Relaxed structures from a DFT study of Ge on Ga's site at the threading edge (a-type) dislocation in GaN (P63mc)

They can include metastable forms and reference structures, such as a clean host or a free molecule. Learned potentials proposed many of the starting structures, and made any amorphous part.

The defect in the perfect supercell (Ga335GeN336), relaxed in r2SCAN:
672
Lattice="17.5099 -19.2996 0 20.6935 19.2996 0 0 0 10.3674" pbc="T T T"
Ga 15.897 -14.699 0.007
Ga 19.122 -14.699 0.007
Ga 17.51 -11.944 0
Ga 1.586 -0.94 0.007
Ga 4.778 -0.921 0
Ga 33.425 -0.921 0
Ga 36.617 -0.94 0.007
Ga 3.199 1.853 0.007
Ga 35.004 1.853 0.007
N 17.51 -17.462 1.888
N 11.143 -11.948 1.949
N 14.327 -11.949 1.949
N 20.693 -11.949 1.949
N 23.877 -11.948 1.949
N 9.551 -9.19 1.948
N 12.735 -9.191 1.948
N 15.918 -9.191 1.949
N 19.102 -9.191 1.949
N 22.285 -9.191 1.948
N 25.469 -9.19 1.948
N 7.959 -6.433 1.948
N 11.143 -6.434 1.948
N 14.326 -6.433 1.948
N 17.51 -6.433 1.948
N 20.693 -6.433 1.948
N 23.877 -6.434 1.947
N 27.061 -6.433 1.948
N 30.244 -6.433 1.948
N 6.367 -3.676 1.949
N 9.551 -3.676 1.948
N 12.734 -3.676 1.948
N 15.918 -3.676 1.947
N 19.102 -3.676 1.947
N 22.285 -3.676 1.947
N 25.469 -3.676 1.947
N 28.653 -3.676 1.948
N 31.836 -3.676 1.949
N 7.959 -0.919 1.949
N 11.142 -0.919 1.948
N 14.326 -0.919 1.947
N 17.51 -0.919 1.947
N 20.693 -0.919 1.947
N 23.877 -0.919 1.947
N 27.061 -0.919 1.948
N 30.245 -0.919 1.949
N 6.365 1.838 1.949
N 9.55 1.838 1.948
N 12.734 1.838 1.947
N 15.918 1.838 1.947
N 19.102 1.838 1.947
N 22.285 1.838 1.947
N 25.469 1.838 1.947
N 28.653 1.838 1.948
N 31.838 1.838 1.949
N 7.959 4.595 1.949
N 11.143 4.595 1.948
N 14.326 4.595 1.947
N 17.51 4.595 1.947
N 20.693 4.595 1.947
N 23.877 4.595 1.947
N 27.061 4.595 1.948
N 30.244 4.595 1.949
N 9.551 7.352 1.948
N 12.735 7.352 1.947
N 15.918 7.352 1.947
N 19.102 7.352 1.947
N 22.285 7.352 1.947
N 25.469 7.352 1.947
N 28.652 7.352 1.948
N 11.143 10.109 1.948
N 14.326 10.11 1.947
N 17.51 10.109 1.948
N 20.693 10.109 1.948
N 23.877 10.109 1.948
N 27.06 10.11 1.948
N 15.918 12.867 1.948
N 19.102 12.867 1.949
N 22.285 12.867 1.949
N 25.468 12.867 1.948
N 17.511 15.625 1.949
N 23.876 15.625 1.949
N 15.917 -14.706 1.952
N 19.103 -14.706 1.952
N 22.285 -14.705 1.951
N 17.51 -11.949 1.952
N 1.59 -0.919 1.952
N 4.774 -0.918 1.952
N 33.429 -0.918 1.952
N 36.614 -0.919 1.952
N 3.183 1.84 1.952
N 35.021 1.84 1.952
N 33.428 4.595 1.951
N 20.693 15.624 1.951
Ga 14.318 -15.619 2.597
Ga 17.51 -15.6 2.59
Ga 20.701 -15.619 2.597
Ga 12.731 -12.863 2.589
Ga 15.916 -12.858 2.592
Ga 19.104 -12.858 2.592
Ga 22.288 -12.863 2.589
Ga 11.141 -10.108 2.587
Ga 14.325 -10.106 2.588
Ga 17.51 -10.104 2.589
Ga 20.694 -10.106 2.588
Ga 23.878 -10.107 2.587
Ga 27.061 -10.109 2.586
Ga 9.551 -7.352 2.587
Ga 12.734 -7.351 2.587
Ga 22.285 -7.351 2.586
Ga 25.469 -7.352 2.586
Ga 28.652 -7.353 2.586
Ga 15.918 -7.35 2.587
Ga 19.102 -7.35 2.587
Ga 4.777 -4.598 2.588
Ga 7.961 -4.596 2.587
Ga 11.144 -4.595 2.586
Ga 14.327 -4.594 2.586
Ga 17.51 -4.594 2.586
Ga 20.693 -4.594 2.586
Ga 23.877 -4.595 2.586
Ga 27.059 -4.595 2.586
Ga 30.242 -4.597 2.587
Ga 3.19 -1.844 2.592
Ga 6.371 -1.84 2.589
Ga 9.553 -1.839 2.587
Ga 12.736 -1.838 2.586
Ga 15.918 -1.837 2.586
Ga 19.102 -1.837 2.586
Ga 22.285 -1.838 2.586
Ga 25.468 -1.838 2.586
Ga 28.65 -1.839 2.587
Ga 31.832 -1.841 2.589
Ga 35.013 -1.844 2.592
Ga 1.612 0.907 2.59
Ga 4.784 0.916 2.592
Ga 7.962 0.918 2.588
Ga 11.144 0.919 2.586
Ga 14.327 0.919 2.586
Ga 17.51 0.919 2.586
Ga 20.693 0.919 2.586
Ga 23.876 0.919 2.586
Ga 27.059 0.919 2.586
Ga 30.241 0.918 2.588
Ga 33.419 0.916 2.592
Ga 36.591 0.907 2.59
Ga 6.372 3.677 2.589
Ga 9.553 3.676 2.587
Ga 12.736 3.676 2.586
Ga 15.918 3.676 2.586
Ga 19.102 3.676 2.586
Ga 22.285 3.676 2.586
Ga 25.468 3.676 2.586
Ga 28.65 3.676 2.587
Ga 31.831 3.677 2.589
Ga 7.961 6.434 2.587
Ga 11.144 6.434 2.586
Ga 14.327 6.433 2.586
Ga 17.51 6.433 2.586
Ga 20.693 6.432 2.586
Ga 23.876 6.433 2.586
Ga 27.059 6.433 2.586
Ga 30.242 6.434 2.587
Ga 12.735 9.19 2.586
Ga 15.918 9.189 2.586
Ga 19.101 9.189 2.586
Ga 22.285 9.189 2.586
Ga 25.469 9.189 2.586
Ga 28.652 9.191 2.587
Ga 14.325 11.946 2.586
Ga 17.509 11.945 2.587
Ga 20.693 11.945 2.587
Ga 23.878 11.945 2.587
Ga 27.061 11.947 2.587
Ga 15.916 14.702 2.588
Ga 19.1 14.7 2.589
Ga 22.287 14.7 2.589
Ga 20.693 17.453 2.597
N 14.326 -15.624 4.547
N 17.51 -15.629 4.534
N 20.693 -15.624 4.547
N 12.735 -12.866 4.542
N 15.919 -12.869 4.544
N 19.101 -12.869 4.544
N 22.285 -12.866 4.542
N 11.143 -10.109 4.54
N 14.327 -10.11 4.541
N 17.51 -10.11 4.541
N 20.693 -10.11 4.541
N 23.877 -10.109 4.54
N 27.061 -10.109 4.54
N 9.551 -7.352 4.54
N 12.735 -7.353 4.54
N 15.918 -7.352 4.54
N 19.102 -7.352 4.54
N 22.285 -7.353 4.54
N 25.469 -7.352 4.539
N 28.652 -7.352 4.539
N 4.775 -4.594 4.541
N 7.959 -4.595 4.54
N 11.143 -4.595 4.54
N 14.326 -4.595 4.539
N 17.51 -4.595 4.539
N 20.693 -4.595 4.539
N 23.877 -4.595 4.539
N 27.06 -4.595 4.539
N 30.244 -4.595 4.54
N 3.182 -1.836 4.544
N 6.367 -1.838 4.541
N 9.551 -1.838 4.54
N 12.734 -1.838 4.539
N 15.918 -1.838 4.539
N 19.102 -1.838 4.539
N 22.285 -1.838 4.539
N 25.469 -1.838 4.539
N 28.652 -1.838 4.54
N 31.836 -1.838 4.541
N 35.021 -1.836 4.544
N 1.587 0.922 4.534
N 4.773 0.919 4.544
N 7.958 0.919 4.541
N 11.142 0.919 4.54
N 14.326 0.919 4.539
N 17.51 0.919 4.539
N 20.693 0.919 4.539
N 23.877 0.919 4.539
N 27.061 0.919 4.54
N 30.245 0.919 4.541
N 33.43 0.92 4.544
N 36.616 0.922 4.534
N 6.367 3.676 4.542
N 9.551 3.676 4.54
N 12.734 3.676 4.539
N 15.918 3.676 4.539
N 19.102 3.676 4.539
N 22.285 3.676 4.539
N 25.469 3.676 4.539
N 28.652 3.676 4.54
N 31.836 3.676 4.542
N 7.959 6.433 4.54
N 11.143 6.433 4.539
N 14.326 6.433 4.539
N 17.51 6.433 4.539
N 20.693 6.433 4.539
N 23.877 6.433 4.539
N 27.061 6.433 4.54
N 30.244 6.433 4.54
N 12.734 9.19 4.539
N 15.918 9.19 4.539
N 19.102 9.19 4.539
N 22.285 9.19 4.539
N 25.469 9.19 4.54
N 28.652 9.19 4.54
N 14.326 11.948 4.54
N 17.51 11.947 4.54
N 20.693 11.947 4.54
N 23.877 11.947 4.54
N 27.06 11.948 4.54
N 15.919 14.705 4.541
N 19.101 14.705 4.542
N 22.285 14.705 4.542
N 20.693 17.462 4.547
Ga 17.51 -17.462 5.173
Ga 15.915 -14.702 5.18
Ga 19.105 -14.702 5.18
Ga 22.292 -14.701 5.181
Ga 11.14 -11.945 5.179
Ga 14.323 -11.944 5.181
Ga 17.51 -11.943 5.181
Ga 20.696 -11.944 5.181
Ga 23.88 -11.945 5.179
Ga 9.55 -9.19 5.178
Ga 12.733 -9.189 5.179
Ga 15.917 -9.188 5.179
Ga 19.102 -9.187 5.179
Ga 22.286 -9.189 5.179
Ga 25.47 -9.189 5.178
Ga 7.959 -6.434 5.178
Ga 11.143 -6.433 5.178
Ga 14.326 -6.432 5.178
Ga 17.51 -6.431 5.178
Ga 20.694 -6.432 5.178
Ga 23.877 -6.432 5.178
Ga 27.06 -6.433 5.178
Ga 30.244 -6.434 5.178
Ga 6.369 -3.678 5.179
Ga 9.552 -3.677 5.178
Ga 12.735 -3.676 5.178
Ga 15.918 -3.675 5.178
Ga 19.102 -3.675 5.178
Ga 22.285 -3.675 5.178
Ga 25.468 -3.676 5.178
Ga 28.651 -3.677 5.178
Ga 31.834 -3.678 5.179
Ga 1.593 -0.923 5.18
Ga 4.779 -0.921 5.181
Ga 7.962 -0.92 5.179
Ga 11.144 -0.919 5.178
Ga 14.327 -0.919 5.178
Ga 17.51 -0.919 5.178
Ga 20.693 -0.919 5.178
Ga 23.876 -0.919 5.178
Ga 27.059 -0.919 5.178
Ga 30.241 -0.92 5.179
Ga 33.424 -0.921 5.181
Ga 36.61 -0.923 5.18
Ga 3.188 1.839 5.18
Ga 6.371 1.839 5.181
Ga 9.553 1.838 5.179
Ga 12.736 1.838 5.178
Ga 15.918 1.838 5.178
Ga 19.102 1.838 5.178
Ga 22.285 1.838 5.178
Ga 25.468 1.838 5.178
Ga 28.65 1.838 5.179
Ga 31.832 1.839 5.181
Ga 35.016 1.839 5.18
Ga 7.963 4.596 5.179
Ga 11.145 4.596 5.178
Ga 14.327 4.595 5.178
Ga 17.51 4.595 5.178
Ga 20.693 4.595 5.178
Ga 23.876 4.595 5.178
Ga 27.059 4.595 5.178
Ga 30.241 4.596 5.179
Ga 33.422 4.599 5.181
Ga 9.553 7.353 5.178
Ga 12.735 7.352 5.178
Ga 15.918 7.351 5.178
Ga 19.101 7.351 5.178
Ga 22.285 7.351 5.178
Ga 25.468 7.352 5.178
Ga 28.65 7.353 5.178
Ga 11.143 10.109 5.178
Ga 14.326 10.108 5.178
Ga 17.509 10.107 5.178
Ga 20.693 10.107 5.178
Ga 23.877 10.108 5.178
Ga 27.06 10.109 5.178
Ga 15.917 12.864 5.179
Ga 19.101 12.863 5.179
Ga 22.285 12.863 5.179
Ga 25.469 12.865 5.179
Ga 17.509 15.62 5.181
Ga 20.693 15.616 5.181
Ga 23.878 15.62 5.181
N 17.51 -17.462 7.129
N 15.922 -14.708 7.14
N 19.098 -14.708 7.14
N 22.285 -14.705 7.135
N 11.143 -11.948 7.133
N 14.327 -11.95 7.135
N 17.51 -11.948 7.134
N 20.692 -11.95 7.134
N 23.877 -11.948 7.132
N 9.551 -9.191 7.132
N 12.735 -9.191 7.132
N 15.918 -9.191 7.133
N 19.101 -9.191 7.133
N 22.285 -9.191 7.132
N 25.469 -9.19 7.132
N 7.959 -6.433 7.132
N 11.143 -6.434 7.132
N 14.326 -6.433 7.132
N 17.51 -6.433 7.132
N 20.693 -6.433 7.131
N 23.877 -6.434 7.131
N 27.061 -6.433 7.131
N 30.244 -6.433 7.132
N 6.367 -3.676 7.133
N 9.551 -3.676 7.132
N 12.734 -3.676 7.131
N 15.918 -3.676 7.131
N 19.102 -3.676 7.131
N 22.285 -3.676 7.131
N 25.469 -3.676 7.131
N 28.652 -3.676 7.132
N 31.836 -3.676 7.133
N 1.591 -0.914 7.14
N 4.775 -0.919 7.134
N 7.959 -0.919 7.133
N 11.143 -0.919 7.132
N 14.326 -0.919 7.131
N 17.51 -0.919 7.131
N 20.693 -0.919 7.131
N 23.877 -0.919 7.131
N 27.061 -0.919 7.131
N 30.245 -0.919 7.133
N 33.428 -0.919 7.134
N 36.613 -0.914 7.14
N 3.178 1.836 7.14
N 6.365 1.838 7.135
N 9.55 1.838 7.132
N 12.734 1.838 7.131
N 15.918 1.838 7.131
N 19.102 1.838 7.131
N 22.285 1.838 7.131
N 25.469 1.838 7.131
N 28.654 1.838 7.132
N 31.838 1.838 7.135
N 35.025 1.836 7.14
N 7.959 4.595 7.132
N 11.143 4.595 7.131
N 14.326 4.595 7.131
N 17.51 4.595 7.131
N 20.693 4.595 7.131
N 23.877 4.595 7.131
N 27.061 4.595 7.131
N 30.245 4.595 7.133
N 33.429 4.595 7.135
N 9.551 7.352 7.132
N 12.735 7.352 7.131
N 15.918 7.352 7.131
N 19.102 7.352 7.131
N 22.285 7.352 7.131
N 25.469 7.352 7.131
N 28.652 7.352 7.132
N 11.143 10.109 7.131
N 14.326 10.11 7.131
N 17.51 10.109 7.131
N 20.693 10.109 7.132
N 23.877 10.109 7.132
N 27.06 10.11 7.132
N 15.918 12.867 7.132
N 19.102 12.867 7.132
N 22.285 12.867 7.132
N 25.468 12.867 7.132
N 17.511 15.626 7.135
N 20.693 15.624 7.135
N 23.876 15.626 7.135
Ga 14.321 -15.621 7.77
Ga 17.51 -15.626 7.752
Ga 20.699 -15.62 7.77
Ga 12.732 -12.864 7.772
Ga 15.918 -12.861 7.77
Ga 19.101 -12.861 7.77
Ga 22.288 -12.863 7.772
Ga 11.142 -10.108 7.771
Ga 14.326 -10.107 7.771
Ga 17.51 -10.105 7.771
Ga 20.694 -10.107 7.771
Ga 23.878 -10.108 7.77
Ga 27.061 -10.109 7.77
Ga 9.551 -7.352 7.77
Ga 12.735 -7.351 7.77
Ga 15.918 -7.35 7.77
Ga 22.285 -7.351 7.77
Ga 25.469 -7.352 7.77
Ga 28.652 -7.353 7.77
Ga 19.102 -7.35 7.77
Ga 4.777 -4.597 7.771
Ga 7.961 -4.596 7.771
Ga 11.144 -4.595 7.77
Ga 14.327 -4.594 7.77
Ga 17.51 -4.594 7.77
Ga 20.693 -4.594 7.77
Ga 23.876 -4.595 7.77
Ga 27.06 -4.595 7.77
Ga 30.242 -4.596 7.77
Ga 3.188 -1.84 7.77
Ga 6.371 -1.84 7.771
Ga 9.553 -1.839 7.77
Ga 12.736 -1.838 7.77
Ga 15.918 -1.837 7.769
Ga 19.102 -1.837 7.769
Ga 22.285 -1.838 7.769
Ga 25.468 -1.838 7.77
Ga 28.65 -1.839 7.77
Ga 31.832 -1.84 7.771
Ga 35.015 -1.84 7.77
Ga 1.59 0.92 7.752
Ga 4.78 0.916 7.77
Ga 7.962 0.918 7.771
Ga 11.144 0.919 7.77
Ga 14.327 0.919 7.77
Ga 17.51 0.919 7.769
Ga 20.693 0.919 7.769
Ga 23.876 0.919 7.769
Ga 27.059 0.919 7.77
Ga 30.242 0.918 7.771
Ga 33.423 0.916 7.77
Ga 36.613 0.92 7.752
Ga 6.371 3.677 7.772
Ga 9.553 3.676 7.77
Ga 12.736 3.676 7.77
Ga 15.918 3.676 7.769
Ga 19.102 3.676 7.769
Ga 22.285 3.676 7.769
Ga 25.468 3.676 7.77
Ga 28.65 3.676 7.77
Ga 31.832 3.677 7.772
Ga 7.961 6.434 7.771
Ga 11.144 6.433 7.77
Ga 14.327 6.433 7.77
Ga 17.51 6.433 7.769
Ga 20.693 6.432 7.77
Ga 23.876 6.433 7.77
Ga 27.059 6.433 7.77
Ga 30.242 6.434 7.771
Ga 12.735 9.19 7.77
Ga 15.918 9.189 7.77
Ga 19.101 9.189 7.77
Ga 22.285 9.189 7.77
Ga 25.469 9.19 7.77
Ga 28.652 9.191 7.77
Ga 14.325 11.946 7.77
Ga 17.509 11.945 7.77
Ga 20.693 11.945 7.771
Ga 23.878 11.945 7.771
Ga 27.061 11.947 7.77
Ga 15.916 14.703 7.771
Ga 19.1 14.7 7.772
Ga 22.286 14.701 7.772
Ga 20.693 17.455 7.77
N 17.51 -15.686 9.747
N 14.326 -15.624 9.725
N 20.693 -15.624 9.725
N 12.736 -12.867 9.725
N 15.925 -12.879 9.726
N 19.094 -12.879 9.726
N 22.284 -12.867 9.725
N 11.143 -10.11 9.724
N 14.329 -10.113 9.724
N 17.51 -10.113 9.725
N 20.691 -10.113 9.724
N 23.876 -10.11 9.724
N 27.06 -10.109 9.723
N 9.551 -7.352 9.723
N 12.735 -7.354 9.723
N 15.918 -7.353 9.724
N 19.101 -7.353 9.723
N 22.284 -7.354 9.723
N 25.468 -7.352 9.723
N 28.652 -7.352 9.723
N 4.773 -4.591 9.724
N 7.958 -4.594 9.724
N 11.143 -4.596 9.723
N 14.326 -4.595 9.723
N 17.51 -4.595 9.723
N 20.693 -4.595 9.723
N 23.877 -4.596 9.723
N 27.061 -4.595 9.723
N 30.245 -4.594 9.724
N 3.176 -1.825 9.726
N 6.364 -1.836 9.725
N 9.55 -1.838 9.724
N 12.734 -1.838 9.723
N 15.918 -1.838 9.723
N 19.102 -1.838 9.723
N 22.285 -1.838 9.723
N 25.469 -1.838 9.723
N 28.653 -1.838 9.724
N 31.839 -1.836 9.725
N 35.027 -1.825 9.726
N 4.76 0.919 9.726
N 7.954 0.919 9.724
N 11.141 0.919 9.723
N 14.326 0.919 9.723
N 17.51 0.919 9.723
N 20.694 0.919 9.723
N 23.878 0.919 9.723
N 27.062 0.919 9.723
N 30.249 0.919 9.724
N 33.443 0.919 9.726
N 1.538 0.95 9.747
N 36.665 0.95 9.747
N 6.366 3.675 9.725
N 9.55 3.676 9.724
N 12.734 3.676 9.723
N 15.918 3.676 9.723
N 19.102 3.676 9.723
N 22.285 3.676 9.723
N 25.469 3.676 9.723
N 28.653 3.676 9.724
N 31.837 3.675 9.725
N 7.958 6.433 9.724
N 11.142 6.433 9.723
N 14.326 6.433 9.723
N 17.51 6.433 9.723
N 20.693 6.433 9.723
N 23.877 6.433 9.723
N 27.061 6.433 9.723
N 30.245 6.433 9.724
N 12.734 9.191 9.723
N 15.918 9.191 9.723
N 19.102 9.191 9.723
N 22.285 9.191 9.723
N 25.469 9.191 9.723
N 28.652 9.191 9.723
N 14.327 11.949 9.723
N 17.51 11.948 9.724
N 20.693 11.948 9.724
N 23.877 11.948 9.724
N 27.06 11.949 9.723
N 15.92 14.709 9.724
N 19.101 14.706 9.725
N 22.286 14.706 9.725
N 20.694 17.462 9.725
Ge 17.51 -17.462 10.366
Ga 22.295 -14.699 10.365
Ga 11.14 -11.945 10.363
Ga 14.325 -11.947 10.364
Ga 20.694 -11.947 10.364
Ga 23.88 -11.945 10.363
Ga 9.55 -9.19 10.362
Ga 12.734 -9.19 10.362
Ga 15.918 -9.188 10.363
Ga 19.102 -9.188 10.363
Ga 22.285 -9.19 10.362
Ga 25.47 -9.189 10.362
Ga 7.959 -6.433 10.362
Ga 11.143 -6.433 10.362
Ga 14.326 -6.432 10.362
Ga 17.51 -6.432 10.362
Ga 20.694 -6.432 10.362
Ga 23.877 -6.433 10.362
Ga 27.06 -6.433 10.362
Ga 30.244 -6.434 10.362
Ga 6.369 -3.677 10.363
Ga 9.552 -3.677 10.362
Ga 12.735 -3.676 10.362
Ga 15.918 -3.675 10.362
Ga 19.102 -3.675 10.361
Ga 22.285 -3.676 10.361
Ga 25.468 -3.676 10.362
Ga 28.651 -3.677 10.362
Ga 31.834 -3.677 10.363
Ga 7.961 -0.92 10.363
Ga 11.144 -0.919 10.362
Ga 14.327 -0.919 10.361
Ga 17.51 -0.919 10.361
Ga 20.693 -0.919 10.361
Ga 23.876 -0.919 10.361
Ga 27.059 -0.919 10.362
Ga 30.242 -0.92 10.363
Ga 6.368 1.839 10.364
Ga 9.551 1.838 10.362
Ga 12.735 1.838 10.362
Ga 15.918 1.838 10.361
Ga 19.102 1.838 10.361
Ga 22.285 1.838 10.361
Ga 25.468 1.838 10.362
Ga 28.652 1.838 10.362
Ga 31.835 1.838 10.364
Ga 7.963 4.596 10.363
Ga 11.144 4.595 10.362
Ga 14.327 4.595 10.361
Ga 17.51 4.595 10.361
Ga 20.693 4.595 10.361
Ga 23.876 4.595 10.361
Ga 27.059 4.595 10.362
Ga 30.241 4.596 10.363
Ga 33.419 4.6 10.365
Ga 9.552 7.353 10.362
Ga 12.735 7.352 10.362
Ga 15.918 7.352 10.361
Ga 19.101 7.351 10.361
Ga 22.285 7.351 10.361
Ga 25.468 7.352 10.362
Ga 28.651 7.353 10.362
Ga 11.143 10.109 10.362
Ga 14.326 10.109 10.362
Ga 17.509 10.108 10.362
Ga 20.693 10.107 10.362
Ga 23.877 10.108 10.362
Ga 27.06 10.109 10.362
Ga 15.918 12.866 10.362
Ga 19.101 12.863 10.363
Ga 22.286 12.863 10.363
Ga 25.469 12.866 10.362
Ga 17.51 15.622 10.364
Ga 20.693 15.613 10.365
Ga 23.877 15.622 10.364
